Relaxed crystal structures

Hf26C (Im-3m), relaxed in r2SCAN:
{"group": "Im-3m", "cell": {"a": 10.566}, "sites": [["C", "2a", 0, 0, 0], ["Hf", "16f", 0.1387, 0.1387, 0.1387], ["Hf", "12e", 0.3588, 0, 0], ["Hf", "24h", 0, 0.3137, 0.3137]]}

Hf26Fe (I23), relaxed in r2SCAN:
{"group": "I23", "cell": {"a": 10.566}, "sites": [["Fe", "2a", 0, 0, 0], ["Hf", "8c", 0.1372, 0.1372, 0.1372], ["Hf", "8c", 0.8346, 0.8346, 0.8346], ["Hf", "12d", 0.3512, 0, 0], ["Hf", "24f", 0.302, 0.3419, 0.0275]]}

Hf26Co (I23), relaxed in r2SCAN:
{"group": "I23", "cell": {"a": 10.569}, "sites": [["Co", "2a", 0, 0, 0], ["Hf", "8c", 0.1365, 0.1365, 0.1365], ["Hf", "8c", 0.8312, 0.8312, 0.8312], ["Hf", "12d", 0.3513, 0, 0], ["Hf", "24f", 0.301, 0.3426, 0.0264]]}
